Relaxed structures: Pnma K2SO4(100) on P63/mmc MoS2(0001)

1 cell of K2SO4(100) on 6 of MoS2(0001), with [010] along [1-100]; the film is strained by −3.1% and −4.0% in the plane and +3.5% along its normal. The learned potential PET-MAD placed the film on the substrate, for up to three pairs of terminations. DFT then relaxed up to 6 Å on each side of the interface, with the rest of the substrate held and the rest of the film rigid, and the same atoms of each slab alone.

The interface (20 K, 24 Mo, 40 O and 58 S atoms), relaxed in r2SCAN+rVV10:
142
Lattice="0 5.4989 0 -9.5243 0 0 0 0 57.6" pbc="T T F"
S -7.938 0.918 6.952
S -4.763 0.918 6.952
S -1.589 0.918 6.952
S -6.351 3.667 6.952
S -3.176 3.667 6.952
S -0.001 3.667 6.952
Mo -6.352 1.833 8.507
Mo -3.177 1.833 8.507
Mo -0.002 1.833 8.507
Mo -7.939 4.583 8.507
Mo -4.764 4.583 8.507
Mo -1.59 4.583 8.507
S -7.939 0.918 10.063
S -4.764 0.918 10.063
S -1.589 0.918 10.063
S -6.352 3.668 10.063
S -3.177 3.668 10.063
S -0.002 3.668 10.063
S -6.349 1.833 13.113
S -3.175 1.833 13.113
S 0 1.833 13.113
S -7.937 4.582 13.113
S -4.762 4.582 13.113
S -1.587 4.582 13.113
Mo -7.937 0.916 14.668
Mo -4.762 0.916 14.668
Mo -1.587 0.916 14.668
Mo -6.349 3.666 14.668
Mo -3.175 3.666 14.668
Mo 0 3.666 14.668
S -6.349 1.833 16.224
S -3.175 1.833 16.224
S 0 1.833 16.224
S -7.937 4.582 16.224
S -4.762 4.582 16.224
S -1.587 4.582 16.224
S -7.937 0.916 19.314
S -4.762 0.916 19.314
S -1.587 0.916 19.314
S -6.349 3.666 19.314
S -3.175 3.666 19.314
S 0 3.666 19.314
Mo -6.349 1.833 20.87
Mo -3.175 1.833 20.87
Mo 0 1.833 20.87
Mo -7.937 4.582 20.87
Mo -4.762 4.582 20.87
Mo -1.587 4.582 20.87
S -7.937 0.916 22.425
S -4.762 0.916 22.425
S -1.587 0.916 22.425
S -6.349 3.666 22.425
S -3.175 3.666 22.425
S 0 3.666 22.425
S -6.365 1.832 25.511
S -3.183 1.833 25.506
S -0.005 1.833 25.512
S -7.948 4.582 25.515
S -4.778 4.584 25.507
S -1.59 4.583 25.507
Mo -7.948 0.915 27.073
Mo -4.776 0.92 27.061
Mo -1.591 0.918 27.064
Mo -6.365 3.663 27.067
Mo -3.184 3.671 27.055
Mo -0.007 3.662 27.07
S -6.36 1.832 28.627
S -3.183 1.845 28.607
S -0.01 1.831 28.63
S -7.948 4.58 28.63
S -4.778 4.581 28.608
S -1.593 4.58 28.612
K -3.238 0.032 31.321
O -0.605 0.069 31.761
O -4.77 1.557 32.615
O -4.746 3.984 32.611
K -7.233 0.036 32.654
O -6.844 2.791 32.809
S -0.703 0.046 33.238
S -5.412 2.778 33.165
O -2.145 0.04 33.64
O -0.065 1.243 33.819
O -0.063 4.333 33.784
K -2.286 2.791 34.068
O -5.236 2.779 34.645
K -4.372 0.035 34.999
K -8.026 2.795 35.222
O -7.054 0.038 35.511
K -0.542 0.04 36.462
O -2.879 3.994 36.65
O -2.873 1.576 36.656
O -0.792 2.791 36.746
S -6.966 0.041 36.989
S -2.206 2.788 37.191
O -5.55 0.039 37.433
O -7.646 1.247 37.519
O -7.615 4.326 37.529
K -5.309 2.785 37.718
O -2.296 2.793 38.668
K -3.311 0.028 38.884
K -9.085 2.799 39.117
O -0.575 0.032 39.333
K -7.09 0.044 40.281
O -4.756 1.585 40.472
O -4.784 4.005 40.474
O -6.85 2.796 40.57
S -0.671 0.039 40.808
S -5.433 2.79 41.007
O -2.087 0.05 41.247
O -0.016 1.251 41.342
O -9.521 4.33 41.342
K -2.329 2.795 41.535
O -5.335 2.782 42.482
K -4.323 0.055 42.697
K -8.074 2.776 42.934
O -7.057 0.041 43.148
K -0.549 0.038 44.099
O -2.852 1.577 44.288
O -2.886 3.997 44.295
O -0.788 2.791 44.381
S -6.965 0.04 44.623
S -2.204 2.792 44.825
O -5.551 0.045 45.069
O -7.639 1.246 45.165
O -7.633 4.33 45.164
K -5.298 2.791 45.358
O -2.294 2.792 46.304
K -3.266 0.041 46.607
K -9.139 2.792 46.825
O -0.463 0.038 47.213
K -7.078 0.041 47.738
O -4.873 1.592 48.002
O -4.871 3.999 48.026
O -6.952 2.795 48.239
S -5.501 2.79 48.596
S -0.64 0.044 48.692
O -2.073 0.042 49.042
O -9.515 1.263 49.241
K -2.515 2.793 49.159
O -9.507 4.334 49.252
O -5.363 2.774 50.071
K -7.987 2.785 50.614

The strained slab of Pnma K2SO4(100) alone (20 K, 40 O and 10 S atoms), relaxed in r2SCAN+rVV10:
70
Lattice="0 5.4989 0 -9.5243 0 0 0 0 33.6" pbc="T T F"
K -3.239 0.038 7.119
O -0.619 0.025 7.652
O -4.754 1.587 8.448
O -4.77 4.015 8.462
K -7.269 0.041 8.572
O -6.846 2.787 8.69
S -5.408 2.793 9.019
S -0.744 0.039 9.124
O -2.194 0.042 9.489
O -0.112 1.247 9.693
O -0.113 4.34 9.715
K -2.316 2.789 9.967
O -5.213 2.786 10.496
K -4.384 0.041 10.881
K -8.038 2.788 11.104
O -7.06 0.039 11.405
K -0.549 0.039 12.355
O -2.881 1.577 12.549
O -2.885 3.994 12.543
O -0.798 2.789 12.64
S -6.972 0.04 12.885
S -2.212 2.788 13.085
O -5.556 0.038 13.328
O -7.652 1.246 13.413
O -7.621 4.325 13.423
K -5.315 2.785 13.612
O -2.301 2.792 14.562
K -3.317 0.027 14.778
K -9.091 2.798 15.011
O -0.581 0.032 15.227
K -7.095 0.043 16.176
O -4.762 1.585 16.366
O -4.79 4.005 16.368
O -6.855 2.796 16.464
S -0.677 0.038 16.702
S -5.439 2.789 16.902
O -2.093 0.049 17.141
O -0.022 1.25 17.236
O -0.003 4.33 17.236
K -2.335 2.795 17.43
O -5.34 2.782 18.376
K -4.329 0.055 18.592
K -8.08 2.776 18.828
O -7.063 0.04 19.042
K -0.555 0.038 19.993
O -2.857 1.577 20.182
O -2.892 3.996 20.19
O -0.794 2.79 20.276
S -6.97 0.04 20.517
S -2.21 2.792 20.719
O -5.557 0.045 20.963
O -7.645 1.246 21.06
O -7.638 4.329 21.058
K -5.304 2.79 21.252
O -2.3 2.791 22.199
K -3.271 0.041 22.502
K -9.145 2.791 22.719
O -0.468 0.037 23.107
K -7.084 0.041 23.632
O -4.879 1.591 23.896
O -4.877 3.998 23.921
O -6.957 2.794 24.133
S -5.507 2.789 24.49
S -0.646 0.043 24.587
O -2.078 0.042 24.937
O -9.521 1.262 25.135
K -2.521 2.792 25.054
O -9.513 4.333 25.146
O -5.369 2.774 25.965
K -7.993 2.785 26.509

The interface (20 K, 24 Mo, 40 O and 58 S atoms), relaxed in r2SCAN+rVV10:
142
Lattice="0 5.4989 0 -9.5243 0 0 0 0 56" pbc="T T F"
S -7.938 0.918 6.616
S -4.763 0.918 6.616
S -1.589 0.918 6.616
S -6.351 3.667 6.616
S -3.176 3.667 6.616
S -0.001 3.667 6.616
Mo -6.352 1.833 8.171
Mo -3.177 1.833 8.171
Mo -0.002 1.833 8.171
Mo -7.939 4.583 8.171
Mo -4.764 4.583 8.171
Mo -1.59 4.583 8.171
S -7.939 0.918 9.727
S -4.764 0.918 9.727
S -1.589 0.918 9.727
S -6.352 3.668 9.727
S -3.177 3.668 9.727
S -0.002 3.668 9.727
S -6.349 1.833 12.777
S -3.175 1.833 12.777
S 0 1.833 12.777
S -7.937 4.582 12.777
S -4.762 4.582 12.777
S -1.587 4.582 12.777
Mo -7.937 0.916 14.332
Mo -4.762 0.916 14.332
Mo -1.587 0.916 14.332
Mo -6.349 3.666 14.332
Mo -3.175 3.666 14.332
Mo 0 3.666 14.332
S -6.349 1.833 15.888
S -3.175 1.833 15.888
S 0 1.833 15.888
S -7.937 4.582 15.888
S -4.762 4.582 15.888
S -1.587 4.582 15.888
S -7.937 0.916 18.978
S -4.762 0.916 18.978
S -1.587 0.916 18.978
S -6.349 3.666 18.978
S -3.175 3.666 18.978
S 0 3.666 18.978
Mo -6.349 1.833 20.533
Mo -3.175 1.833 20.533
Mo 0 1.833 20.533
Mo -7.937 4.582 20.533
Mo -4.762 4.582 20.533
Mo -1.587 4.582 20.533
S -7.937 0.916 22.089
S -4.762 0.916 22.089
S -1.587 0.916 22.089
S -6.349 3.666 22.089
S -3.175 3.666 22.089
S 0 3.666 22.089
S -9.514 1.832 25.175
S -6.359 1.829 25.17
S -3.171 1.831 25.159
S -7.941 4.579 25.177
S -4.771 4.578 25.163
S -1.578 4.577 25.168
Mo -7.935 0.909 26.737
Mo -4.765 0.917 26.712
Mo -1.58 0.913 26.716
Mo -9.521 3.661 26.735
Mo -6.357 3.659 26.727
Mo -3.174 3.668 26.713
S -6.345 1.827 28.289
S -3.166 1.838 28.25
S -0.001 1.825 28.291
S -7.935 4.575 28.296
S -4.77 4.58 28.259
S -1.591 4.581 28.282
K -3.559 0.246 30.974
O -4.03 2.999 31.01
O -8.679 1.467 31.906
K -1.353 3.005 31.91
O -8.692 4.535 31.905
O -1.255 0.263 32.05
S -9.327 0.255 32.432
O -6.029 3.006 32.427
S -4.562 3.001 32.403
O -4.055 1.785 33.095
O -4.046 4.212 33.097
K -6.355 0.252 33.164
O -9.215 0.254 33.924
K -8.171 3.003 34.127
K -2.378 0.252 34.493
O -1.369 3.003 34.677
K -4.368 3.003 35.687
O -6.692 1.464 35.811
O -6.695 4.547 35.804
O -4.609 0.253 35.935
S -1.272 3.001 36.155
S -6.028 0.254 36.356
O -9.383 3.004 36.599
O -1.955 1.796 36.685
O -1.923 4.215 36.694
K -9.142 0.257 36.884
O -6.128 0.249 37.833
K -7.144 3.014 38.05
K -3.394 0.243 38.283
O -4.408 3.01 38.499
K -1.398 2.998 39.447
O -8.589 1.457 39.638
O -8.617 4.536 39.64
O -1.158 0.246 39.736
S -4.504 3.003 39.973
S -9.266 0.252 40.173
O -5.92 2.992 40.413
O -3.849 1.791 40.507
O -3.83 4.211 40.508
K -6.162 0.247 40.701
O -9.168 0.26 41.648
K -8.156 2.987 41.863
K -2.382 0.266 42.099
O -1.366 3.001 42.314
K -4.382 3.004 43.265
O -4.621 0.251 43.547
O -6.684 1.465 43.454
O -6.718 4.544 43.461
S -1.273 3.002 43.788
S -6.035 0.25 43.99
O -9.381 2.996 44.222
O -1.94 1.795 44.337
O -1.933 4.213 44.335
K -9.124 0.251 44.515
O -6.14 0.251 45.465
K -7.155 2.999 45.673
K -3.397 0.251 46.012
O -4.498 3.009 46.191
K -1.572 3 47.022
O -8.753 1.462 47.183
O -8.753 4.534 47.188
S -4.57 3.002 47.687
O -1.238 0.249 47.754
S -9.298 0.25 47.853
K -6.127 0.25 48.147
O -6.012 3 48.11
O -3.915 1.786 48.188
O -3.914 4.215 48.198
O -8.827 0.254 49.27
K -8.297 3 49.377

The strained slab of Pnma K2SO4(100) alone (20 K, 40 O and 10 S atoms), relaxed in r2SCAN+rVV10:
70
Lattice="0 5.4989 0 -9.5243 0 0 0 0 32" pbc="T T F"
K -3.512 0.252 6.706
O -4.042 3.001 6.813
O -8.673 1.468 7.899
K -1.352 3.002 7.928
O -8.673 4.537 7.896
O -1.246 0.253 7.977
S -4.524 3.002 8.225
O -5.988 3.002 8.318
S -9.328 0.252 8.403
O -3.984 1.786 8.896
O -3.984 4.218 8.895
K -6.319 0.253 9.055
O -9.258 0.25 9.898
K -8.151 3.003 10.07
K -2.394 0.25 10.402
O -1.372 3.002 10.606
K -4.36 3.002 11.558
O -6.685 1.464 11.735
O -6.687 4.545 11.728
O -4.605 0.253 11.857
S -1.271 3 12.083
S -6.024 0.253 12.281
O -9.381 3.002 12.525
O -1.953 1.794 12.611
O -1.922 4.214 12.62
K -9.141 0.256 12.81
O -6.127 0.248 13.759
K -7.143 3.013 13.975
K -3.392 0.242 14.208
O -4.407 3.009 14.425
K -1.397 2.997 15.373
O -8.587 1.456 15.563
O -8.615 4.535 15.566
O -1.157 0.244 15.661
S -4.503 3.002 15.899
S -9.265 0.251 16.099
O -5.918 2.991 16.339
O -3.848 1.79 16.433
O -3.828 4.21 16.434
K -6.16 0.245 16.627
O -9.166 0.259 17.573
K -8.154 2.986 17.789
K -2.381 0.265 18.025
O -1.364 3 18.24
K -4.38 3.002 19.191
O -6.683 1.463 19.38
O -6.717 4.543 19.387
O -4.619 0.25 19.473
S -1.272 3 19.714
S -6.033 0.248 19.916
O -9.379 2.995 20.148
O -1.939 1.794 20.262
O -1.931 4.212 20.261
K -9.123 0.25 20.441
O -6.139 0.25 21.391
K -7.154 2.998 21.599
K -3.396 0.25 21.938
O -4.497 3.008 22.117
K -1.57 2.998 22.948
O -8.752 1.461 23.109
O -8.751 4.533 23.114
S -4.568 3.001 23.613
O -1.236 0.248 23.68
S -9.296 0.249 23.779
O -6.011 2.998 24.036
K -6.125 0.249 24.072
O -3.913 1.784 24.114
O -3.913 4.213 24.124
O -8.825 0.252 25.196
K -8.296 2.998 25.303
